Relaxed structures from a DFT study of a Ge dangling bond (backed by three Ge) near the interface of Al2O3 on Ge(001)

They can include metastable forms and reference structures, such as a clean host or a free molecule. Learned potentials proposed many of the starting structures, and made any amorphous part.

A reaction's end (Al52Ge96H5O90, charge +1), relaxed in r2SCAN:
243
Lattice="11.3521 0 0 0 11.3521 0 0.9681 0.4424 29.8057" pbc="T T T"
O 8.535 8.746 0.097
Ge 2.071 1.966 0.524
Ge 4.394 4.223 0.498
Ge 5.011 10.58 0.46
Ge 7.492 1.414 0.715
Ge 10.582 4.88 0.741
Ge 1.068 6.539 0.818
Ge 7.457 7.457 0.853
Ge 9.893 9.721 0.878
Ge 3.349 0.334 1.924
Ge 5.979 2.933 1.937
Ge 0.289 3.033 1.92
Ge 3.071 5.738 1.967
Ge 5.824 8.806 2.007
Ge 8.841 5.859 2.12
Ge 0.241 8.474 2.084
Ge 8.773 0.055 2.221
Ge 1.747 10.129 3.24
Ge 10.279 1.559 3.406
Ge 7.33 4.417 3.393
Ge 4.454 7.256 3.351
Ge 4.636 1.603 3.533
Ge 1.745 4.308 3.478
Ge 10.18 7.239 3.639
Ge 7.325 10.004 3.576
Ge 0.351 0.14 4.801
Ge 8.791 2.978 4.803
Ge 5.918 5.859 4.804
Ge 3.069 8.685 4.784
Ge 3.146 2.952 4.927
Ge 0.301 5.749 4.893
Ge 5.97 0.133 4.951
Ge 8.759 8.646 5.002
Ge 1.718 1.525 6.313
Ge 7.408 1.578 6.308
Ge 4.538 4.437 6.281
Ge 10.199 4.362 6.284
Ge 1.681 7.249 6.265
Ge 7.322 7.205 6.334
Ge 4.493 10.05 6.277
Ge 10.238 10.113 6.278
Ge 8.825 0.158 7.724
Ge 0.263 2.952 7.705
Ge 5.953 3.004 7.696
Ge 3.11 5.841 7.697
Ge 8.776 5.779 7.702
Ge 0.255 8.651 7.696
Ge 5.908 8.653 7.717
Ge 3.11 11.453 7.727
Ge 4.547 1.543 9.114
Ge 1.688 4.396 9.116
Ge 7.367 4.395 9.14
Ge 4.505 7.241 9.145
Ge 10.176 7.219 9.123
Ge 1.663 10.058 9.128
Ge 7.355 10.083 9.116
Ge 10.221 1.564 9.166
Ge 3.089 2.925 10.524
Ge 5.949 5.834 10.536
Ge 11.614 5.811 10.548
Ge 8.732 8.629 10.539
Ge 3.074 8.658 10.537
Ge 5.983 0.172 10.574
Ge 8.757 2.96 10.552
Ge 11.631 11.482 10.566
Ge 4.547 4.349 11.879
Ge 10.181 4.362 11.943
Ge 4.496 10.094 11.917
Ge 10.133 10.092 11.918
Ge 1.707 1.512 12.029
Ge 1.652 7.278 11.976
Ge 7.303 7.253 12.023
Ge 7.39 1.588 12.063
Ge 3.123 5.761 13.23
Ge 11.534 2.881 13.387
Ge 5.924 3.036 13.44
Ge 8.759 5.771 13.352
Ge 5.836 8.733 13.41
Ge 11.55 8.753 13.358
Ge 3.184 11.455 13.468
Ge 8.803 11.457 13.46
Ge 1.683 4.359 14.6
Ge 4.446 7.148 14.726
Ge 10.121 7.291 14.696
Ge 4.657 1.51 14.933
Ge 7.462 4.34 14.9
Ge 1.638 10.102 14.871
Ge 7.205 10.202 14.876
Ge 10.279 1.434 15.001
Ge 11.641 5.851 15.878
Ge 2.927 2.815 16.02
Ge 8.541 8.613 16.045
Ge 6.246 6.119 16.061
Ge 2.679 8.239 16.064
Ge 8.431 2.454 16.195
Ge 6.531 0.775 16.416
Ge 0.635 0.34 16.567
O 1.386 7.025 16.845
O 7.328 7.416 16.774
O 1.64 1.923 17.049
H 10.951 5.107 17.031
O 3.457 9.037 17.364
O 9.181 9.526 17.37
H 3.534 11.438 17.356
O 3.365 3.637 17.549
O 6.106 3.296 17.565
O 5.633 5.992 17.745
H 3.837 0.607 17.789
O 8.801 2.638 17.942
O 11.79 10.905 18.087
Al 4.927 4.371 18.2
O 6.372 0.809 18.265
O 6.195 9.389 18.335
Al 1.79 3.18 18.587
Al 6.564 7.576 18.599
Al 1.055 6.735 18.652
Al 4.473 9.099 18.711
Al 7.118 2.501 18.786
O 1.758 5.107 18.856
O 11.41 3.086 19.024
Al 8.768 9.352 19.05
O 1.489 8.275 19.255
O 10.799 6.187 19.374
O 8.179 7.674 19.367
Al 11.907 9.729 19.422
Al 9.891 2.195 19.579
O 4.992 7.692 19.623
Al 6.189 10.903 19.614
O 4.419 4.694 19.81
O 4.343 10.492 19.77
O 10.309 9.046 19.871
O 7.9 10.516 19.967
O 8.168 1.747 20.061
O 6.811 3.683 20.111
Al 11.148 4.546 20.12
O 2.516 2.976 20.211
Al 2.739 4.87 20.383
Al 9.866 7.361 20.407
O 10.307 0.713 20.553
O 9.683 3.723 20.667
O 1.413 10.692 20.721
Al 3.154 10.527 21.083
Al 5.603 4.389 21.166
O 2.992 6.494 21.163
Al 8.229 0.348 21.307
Al 8.117 3.19 21.347
O 1.066 4.896 21.321
Al 4.543 7.476 21.337
O 6.253 0.377 21.367
Al 11.614 0.425 21.644
O 5.617 6.072 21.683
O 8.802 6.901 21.814
O 11.197 7.303 21.803
Al 2.713 2.368 21.894
O 3.491 0.685 21.972
Al 1.427 6.524 22.006
O 3.57 9.009 21.96
O 4.525 3.3 22.058
O 6.309 8.357 22.134
O 0.976 1.868 22.332
Al 7.101 6.771 22.301
O 8.483 1.755 22.436
O 7.293 4.351 22.434
Al 5.117 0.685 22.741
O 8.375 10.37 22.701
Al 10.015 7.066 23.112
O 11.261 10.861 23.141
Al 6.827 9.609 23.233
O 2.58 3.213 23.533
O 5.271 10.445 23.582
O 1.782 6.602 23.657
Al 3.94 9.16 23.706
Al 4.308 3.433 23.826
Al 9.731 10.267 23.935
O 7.433 6.431 24.013
Al 8.812 1.858 24.132
Al 0.883 2.664 24.054
O 4.95 1.787 24.162
Al 7.126 4.574 24.183
O 9.949 8.468 24.179
O 10.379 5.775 24.284
O 10.266 2.866 24.35
O 4.497 7.687 24.377
O 5.291 4.788 24.526
Al 1.065 10.89 24.536
O 7.385 2.766 24.637
O 2.655 10.043 24.603
Al 12.126 5.886 24.777
O 7.123 9.051 24.937
O 9.047 11.62 24.935
O 1.295 1.207 25.06
O 0.823 4.19 25.203
Al 9.945 4.338 25.4
Al 4.887 6.374 25.422
Al 7.668 7.402 25.458
O 11.269 10.032 25.583
O 8.171 4.702 25.746
Al 5.217 1.435 25.931
Al 10.729 8.258 25.962
O 6.609 11.696 26.141
O 12.017 6.972 26.165
O 3.747 0.577 26.369
Al 7.31 3.219 26.396
Al 6.459 9.96 26.369
Al 3.264 10.138 26.359
O 6.327 6.855 26.506
O 9.074 7.629 26.464
O 2.762 3.088 26.637
Al 2.151 1.423 26.739
O 3.756 5.88 26.696
Al 8.426 11.695 26.695
O 5.624 2.949 26.761
Al 0.923 3.797 26.984
O 2.776 8.498 26.964
O 4.89 9.611 26.992
O 8.471 2.126 27.052
O 10.453 3.984 27.062
O 1.743 10.959 27.239
Al 2.149 6.823 27.276
O 7.963 9.979 27.362
Al 11.308 10.567 27.427
O 11.976 2.131 27.535
O 10.027 11.735 27.518
Al 3.481 4.333 27.587
O 10.743 8.913 27.678
Al 10.16 2.238 27.801
O 1.785 5.068 27.868
Al 9.017 8.674 27.994
Al 6.393 6.809 28.311
Al 3.872 8.605 28.456
O 6.256 5.17 28.9
O 7.995 7.469 28.926
H 5.535 10.538 28.912
O 2.678 1.343 28.997
O 2.534 7.322 28.98
Al 2.154 11.038 29.014
O 5.237 7.772 29.092
H 10.967 5.053 29.173
O 11.781 10.816 29.314
O 3.964 3.772 29.365
O 9.68 2.537 29.494
O 3.292 9.899 29.495
O 7.32 0.741 29.715

A reaction's end (Al52Ge96H5O90, charge +1), relaxed in HSE06:
243
Lattice="11.3521 0 0 0 11.3521 0 0.9681 0.4424 29.8057" pbc="T T T"
O 8.525 8.761 0.09
Ge 5.008 10.569 0.445
Ge 2.062 1.962 0.518
Ge 4.39 4.237 0.481
Ge 7.474 1.423 0.7
Ge 10.59 4.883 0.737
Ge 1.068 6.55 0.815
Ge 7.464 7.463 0.824
Ge 9.878 9.721 0.869
Ge 3.343 0.322 1.9
Ge 5.969 2.943 1.917
Ge 0.299 3.039 1.916
Ge 3.073 5.745 1.954
Ge 5.832 8.801 1.99
Ge 8.841 5.864 2.099
Ge 0.234 8.482 2.074
Ge 8.773 0.068 2.198
Ge 1.75 10.128 3.22
Ge 4.463 7.257 3.333
Ge 10.286 1.561 3.386
Ge 7.332 4.418 3.368
Ge 4.631 1.603 3.502
Ge 1.755 4.312 3.461
Ge 7.334 10.005 3.547
Ge 10.18 7.238 3.622
Ge 0.359 0.14 4.778
Ge 8.798 2.98 4.774
Ge 5.926 5.86 4.782
Ge 3.077 8.687 4.758
Ge 5.98 0.137 4.908
Ge 3.154 2.952 4.904
Ge 0.31 5.75 4.864
Ge 8.764 8.651 4.978
Ge 10.212 4.362 6.249
Ge 1.692 7.246 6.233
Ge 4.514 10.055 6.234
Ge 1.729 1.525 6.287
Ge 7.415 1.572 6.27
Ge 4.549 4.433 6.254
Ge 7.332 7.206 6.307
Ge 10.247 10.112 6.25
Ge 8.833 0.158 7.69
Ge 0.275 2.956 7.671
Ge 5.967 2.995 7.659
Ge 3.118 5.837 7.665
Ge 8.795 5.78 7.663
Ge 0.265 8.646 7.659
Ge 5.92 8.66 7.683
Ge 3.141 11.454 7.684
Ge 4.562 1.544 9.087
Ge 10.23 1.566 9.123
Ge 1.697 4.396 9.088
Ge 7.389 4.382 9.087
Ge 4.517 7.244 9.099
Ge 10.196 7.211 9.09
Ge 1.699 10.05 9.062
Ge 7.374 10.078 9.088
Ge 6.002 0.171 10.541
Ge 3.1 2.93 10.495
Ge 8.781 2.97 10.517
Ge 5.974 5.827 10.458
Ge 11.628 5.808 10.53
Ge 3.072 8.64 10.496
Ge 8.759 8.619 10.504
Ge 11.679 11.485 10.474
Ge 4.565 4.381 11.816
Ge 10.231 10.076 11.819
Ge 10.2 4.361 11.937
Ge 4.498 10.078 11.853
Ge 1.696 1.511 11.978
Ge 7.421 1.593 12.02
Ge 7.332 7.202 11.96
Ge 1.665 7.266 11.969
Ge 3.147 5.754 13.217
Ge 5.846 8.663 13.287
Ge 11.562 8.744 13.35
Ge 8.941 11.466 13.316
Ge 11.545 2.873 13.381
Ge 5.939 3.081 13.361
Ge 8.777 5.759 13.363
Ge 3.156 11.437 13.384
Ge 7.329 10.136 14.544
Ge 1.722 4.334 14.597
Ge 4.633 1.524 14.745
Ge 4.464 7.156 14.711
Ge 10.12 7.303 14.726
Ge 7.456 4.324 14.907
Ge 1.653 10.104 14.857
Ge 10.274 1.438 15.002
Ge 6.532 0.608 15.92
Ge 11.705 5.876 15.863
Ge 2.979 2.782 16.032
Ge 8.49 8.656 16.037
Ge 6.245 6.129 16.067
Ge 2.736 8.281 16.077
Ge 8.329 2.355 16.186
Ge 0.652 0.334 16.558
O 1.465 7.033 16.835
O 7.225 7.511 16.762
H 11.025 5.147 17.035
O 1.734 1.847 17.07
O 3.554 9.112 17.338
H 6.169 11.356 17.255
O 9.031 9.604 17.371
O 6.078 3.157 17.618
O 3.39 3.615 17.56
O 5.693 5.928 17.758
O 8.715 2.456 17.941
O 11.764 10.903 18.073
Al 4.972 4.321 18.235
Al 1.809 3.158 18.587
Al 1.063 6.731 18.637
Al 6.532 7.559 18.638
O 6.234 9.424 18.562
Al 4.482 9.138 18.749
H 5.07 1.175 18.819
Al 7.075 2.475 18.908
O 1.753 5.088 18.857
O 11.412 3.061 18.993
Al 8.657 9.373 19.057
O 5.931 1.052 19.218
O 1.459 8.288 19.221
O 10.801 6.188 19.349
O 8.155 7.659 19.365
Al 11.864 9.728 19.406
Al 9.882 2.204 19.571
O 4.921 7.661 19.593
O 4.446 4.679 19.834
O 10.254 9.052 19.817
O 4.279 10.446 19.885
Al 6.144 10.8 20.036
O 8.19 1.757 20.142
O 6.873 3.762 20.122
Al 11.175 4.547 20.084
O 7.916 10.576 20.062
O 2.528 2.957 20.212
Al 2.758 4.854 20.381
Al 9.846 7.367 20.381
O 10.309 0.707 20.606
O 9.71 3.729 20.643
O 1.372 10.675 20.736
Al 5.654 4.418 21.213
O 2.976 6.484 21.153
Al 3.086 10.487 21.172
Al 8.54 0.347 21.34
O 1.075 4.877 21.304
Al 4.503 7.478 21.331
Al 8.152 3.205 21.375
Al 11.64 0.428 21.69
O 5.647 6.13 21.682
O 8.78 6.959 21.814
O 11.178 7.28 21.761
O 6.231 11.342 21.824
Al 2.716 2.384 21.915
O 3.448 0.664 22.044
Al 1.405 6.505 21.986
O 3.527 8.978 22.032
O 4.52 3.334 22.076
O 6.277 8.478 22.08
O 0.977 1.89 22.34
Al 7.079 6.923 22.313
O 7.255 4.307 22.448
O 8.561 1.773 22.464
O 8.515 10.377 22.692
Al 4.971 0.576 22.98
Al 10.016 7.073 23.097
Al 6.783 9.845 23.083
O 11.289 10.881 23.178
O 2.574 3.229 23.541
O 1.73 6.623 23.635
Al 4.299 3.448 23.841
Al 3.881 9.08 23.791
O 5.144 10.38 23.841
O 7.411 6.458 23.992
Al 9.765 10.263 23.996
Al 0.881 2.68 24.073
O 4.88 1.804 24.25
Al 8.812 1.87 24.17
Al 7.116 4.594 24.179
O 10.003 8.455 24.178
O 10.366 5.774 24.271
O 10.269 2.877 24.381
O 4.456 7.591 24.367
O 7.363 2.768 24.629
O 5.292 4.777 24.551
O 2.599 10.016 24.649
Al 1.052 10.907 24.591
Al 12.104 5.902 24.775
O 7.144 9.128 24.831
O 9.029 11.63 24.955
O 1.3 1.227 25.076
O 0.83 4.211 25.206
Al 9.926 4.354 25.402
Al 7.636 7.49 25.398
Al 4.894 6.346 25.451
O 11.199 10.065 25.588
O 8.156 4.705 25.727
Al 5.181 1.464 26.014
Al 10.71 8.256 25.955
O 12.013 6.987 26.163
O 6.585 11.739 26.155
Al 6.428 9.992 26.265
O 3.719 0.59 26.434
Al 7.295 3.226 26.378
O 9.04 7.655 26.425
Al 3.254 10.153 26.377
O 6.329 6.898 26.483
O 2.745 3.098 26.666
O 3.762 5.881 26.729
Al 8.4 11.706 26.702
Al 2.121 1.439 26.77
O 5.625 2.973 26.805
O 8.469 2.144 27.025
Al 0.903 3.819 26.984
O 2.775 8.504 26.968
O 4.888 9.616 26.951
O 10.44 4.015 27.061
O 1.697 10.964 27.227
Al 2.145 6.835 27.281
O 7.923 9.985 27.309
Al 11.262 10.576 27.439
O 11.941 2.154 27.527
Al 3.455 4.346 27.612
O 9.989 11.746 27.55
O 10.707 8.915 27.665
Al 10.134 2.261 27.797
O 1.768 5.087 27.87
Al 8.974 8.69 27.948
Al 6.387 6.835 28.288
Al 3.875 8.614 28.444
O 6.242 5.202 28.892
O 7.99 7.486 28.907
H 5.545 10.515 28.897
O 2.62 1.353 28.997
O 2.533 7.334 28.981
Al 2.131 11.039 28.996
O 5.237 7.792 29.082
H 10.973 5.05 29.17
O 11.767 10.8 29.306
O 3.953 3.772 29.375
O 9.641 2.568 29.479
O 3.291 9.923 29.46
O 7.3 0.748 29.722

A reaction's end (Al52Ge96H5O90, charge +1), relaxed in HSE06:
243
Lattice="11.3521 0 0 0 11.3521 0 0.9681 0.4424 29.8057" pbc="T T T"
O 8.544 8.74 0.094
Ge 2.066 1.968 0.535
Ge 4.382 4.227 0.504
Ge 5.002 10.572 0.484
Ge 7.479 1.416 0.709
Ge 10.588 4.882 0.759
Ge 1.069 6.548 0.82
Ge 7.463 7.463 0.844
Ge 9.891 9.722 0.868
Ge 3.341 0.333 1.935
Ge 5.972 2.937 1.939
Ge 0.299 3.04 1.941
Ge 3.068 5.745 1.974
Ge 5.836 8.805 2.021
Ge 8.839 5.865 2.123
Ge 0.239 8.482 2.086
Ge 8.776 0.063 2.213
Ge 1.746 10.132 3.247
Ge 10.281 1.561 3.41
Ge 7.328 4.419 3.394
Ge 4.459 7.258 3.358
Ge 4.634 1.607 3.538
Ge 1.749 4.319 3.491
Ge 10.181 7.245 3.642
Ge 7.334 10.013 3.581
Ge 0.352 0.142 4.807
Ge 8.792 2.981 4.804
Ge 5.92 5.861 4.81
Ge 3.071 8.689 4.788
Ge 3.15 2.958 4.936
Ge 0.301 5.757 4.899
Ge 5.973 0.139 4.955
Ge 8.763 8.653 5.008
Ge 1.719 1.53 6.318
Ge 7.411 1.583 6.313
Ge 4.543 4.441 6.29
Ge 10.2 4.366 6.286
Ge 7.325 7.21 6.337
Ge 1.684 7.254 6.271
Ge 4.496 10.054 6.28
Ge 10.242 10.117 6.286
Ge 8.828 0.162 7.73
Ge 0.265 2.957 7.709
Ge 5.957 3.008 7.704
Ge 3.112 5.845 7.703
Ge 8.778 5.784 7.706
Ge 0.258 8.655 7.705
Ge 5.91 8.658 7.722
Ge 3.114 11.457 7.732
Ge 4.551 1.546 9.119
Ge 1.69 4.399 9.121
Ge 7.37 4.401 9.148
Ge 10.179 7.222 9.13
Ge 1.666 10.063 9.135
Ge 7.359 10.086 9.122
Ge 10.224 1.569 9.172
Ge 4.507 7.246 9.151
Ge 3.091 2.928 10.529
Ge 5.952 5.84 10.542
Ge 8.735 8.632 10.546
Ge 3.076 8.661 10.546
Ge 5.988 0.176 10.58
Ge 8.76 2.964 10.559
Ge 11.617 5.815 10.555
Ge 11.635 11.488 10.572
Ge 4.55 4.351 11.881
Ge 4.501 10.097 11.922
Ge 10.137 10.096 11.923
Ge 1.712 1.516 12.037
Ge 10.186 4.365 11.951
Ge 1.653 7.28 11.986
Ge 7.306 7.259 12.032
Ge 7.396 1.59 12.071
Ge 3.126 5.759 13.235
Ge 11.535 2.882 13.394
Ge 5.927 3.04 13.441
Ge 8.761 5.772 13.359
Ge 5.839 8.738 13.419
Ge 11.554 8.759 13.366
Ge 3.189 11.456 13.473
Ge 8.809 11.459 13.468
Ge 1.684 4.36 14.608
Ge 4.447 7.149 14.728
Ge 10.117 7.298 14.701
Ge 4.658 1.518 14.934
Ge 7.458 4.343 14.904
Ge 1.646 10.105 14.878
Ge 7.208 10.209 14.884
Ge 10.283 1.437 15.008
Ge 11.645 5.863 15.883
Ge 2.927 2.814 16.034
Ge 6.244 6.12 16.071
Ge 2.684 8.236 16.072
Ge 8.534 8.611 16.058
Ge 8.429 2.459 16.199
Ge 6.532 0.786 16.412
Ge 0.643 0.343 16.568
O 1.397 7.029 16.84
O 7.321 7.416 16.777
H 10.957 5.129 17.044
O 1.651 1.913 17.053
H 3.567 11.359 17.286
O 3.478 9.006 17.37
O 9.174 9.515 17.38
O 6.108 3.286 17.568
O 3.369 3.63 17.559
H 3.821 0.551 17.725
O 5.643 5.979 17.75
O 8.801 2.638 17.939
O 11.789 10.892 18.072
Al 4.936 4.36 18.212
O 6.376 0.802 18.254
O 6.201 9.385 18.344
Al 1.794 3.188 18.594
Al 1.053 6.737 18.65
Al 6.57 7.574 18.606
Al 4.483 9.092 18.718
Al 7.124 2.492 18.785
O 1.763 5.114 18.851
O 11.413 3.099 19.014
Al 8.765 9.349 19.058
O 1.474 8.278 19.245
O 10.799 6.189 19.37
O 8.181 7.671 19.371
Al 11.901 9.733 19.418
Al 9.899 2.199 19.58
O 5.004 7.689 19.628
Al 6.191 10.9 19.605
O 4.42 4.689 19.816
O 4.347 10.489 19.766
O 10.306 9.046 19.875
O 7.898 10.516 19.97
O 8.177 1.74 20.058
O 6.806 3.665 20.112
Al 11.149 4.55 20.111
O 2.515 2.985 20.217
Al 2.739 4.875 20.38
Al 9.87 7.361 20.409
O 10.343 0.728 20.531
O 9.685 3.725 20.655
O 1.419 10.686 20.718
Al 3.159 10.521 21.081
Al 5.606 4.382 21.168
O 2.991 6.496 21.162
Al 8.198 0.348 21.312
Al 8.121 3.189 21.337
O 1.065 4.901 21.309
Al 4.549 7.471 21.341
O 6.25 0.376 21.363
Al 11.627 0.428 21.638
O 5.619 6.064 21.68
O 8.802 6.903 21.815
O 11.193 7.296 21.8
Al 2.722 2.368 21.895
O 3.496 0.682 21.961
Al 1.424 6.521 21.999
O 3.576 9.005 21.96
O 4.533 3.29 22.059
O 6.305 8.341 22.143
O 0.992 1.863 22.336
Al 7.102 6.758 22.301
O 8.492 1.753 22.424
O 7.298 4.357 22.421
Al 5.114 0.676 22.735
O 8.364 10.367 22.699
Al 10.015 7.064 23.111
O 11.268 10.862 23.134
Al 6.824 9.595 23.234
O 2.591 3.209 23.532
O 1.767 6.596 23.649
O 5.271 10.436 23.573
Al 3.942 9.152 23.708
Al 4.318 3.422 23.824
Al 9.735 10.266 23.916
O 7.433 6.425 24.012
Al 8.822 1.856 24.12
Al 0.894 2.66 24.051
O 4.951 1.773 24.156
Al 7.126 4.571 24.172
O 9.952 8.47 24.171
O 10.274 2.864 24.337
O 10.377 5.775 24.284
O 4.487 7.677 24.382
O 5.291 4.781 24.524
Al 1.068 10.89 24.534
O 7.389 2.762 24.604
O 2.66 10.045 24.602
Al 12.119 5.886 24.776
O 7.114 9.04 24.936
O 9.056 11.616 24.915
O 1.3 1.206 25.056
O 0.823 4.189 25.195
Al 9.945 4.328 25.387
Al 4.881 6.365 25.425
Al 7.659 7.395 25.457
O 11.275 10.029 25.576
O 8.171 4.687 25.728
Al 5.221 1.421 25.924
Al 10.722 8.26 25.95
O 6.615 11.684 26.12
O 12.016 6.981 26.155
O 3.742 0.585 26.372
Al 7.316 3.199 26.362
Al 6.455 9.955 26.363
Al 3.262 10.145 26.358
O 6.321 6.847 26.507
O 9.067 7.627 26.454
Al 2.144 1.428 26.734
O 5.646 2.924 26.742
O 2.75 3.095 26.659
O 3.746 5.881 26.701
Al 8.432 11.684 26.668
O 8.482 2.112 27.008
Al 0.91 3.797 26.977
O 10.447 3.98 27.049
O 2.773 8.506 26.966
O 4.885 9.62 26.983
O 1.739 10.966 27.233
Al 2.14 6.836 27.273
O 7.961 9.978 27.348
Al 11.305 10.565 27.416
O 11.965 2.132 27.521
O 10.024 11.728 27.505
Al 3.44 4.353 27.607
O 10.73 8.914 27.661
Al 10.152 2.232 27.785
O 1.759 5.082 27.86
Al 9.009 8.672 27.979
Al 6.383 6.814 28.312
Al 3.863 8.611 28.454
O 6.246 5.186 28.921
O 7.987 7.48 28.926
H 5.529 10.514 28.941
O 2.646 1.35 29.02
O 2.527 7.323 28.98
Al 2.145 11.043 29.006
O 5.228 7.782 29.082
H 10.975 5.039 29.193
O 11.776 10.802 29.301
O 3.947 3.78 29.377
O 9.645 2.531 29.467
O 3.282 9.907 29.486
O 7.294 0.743 29.748
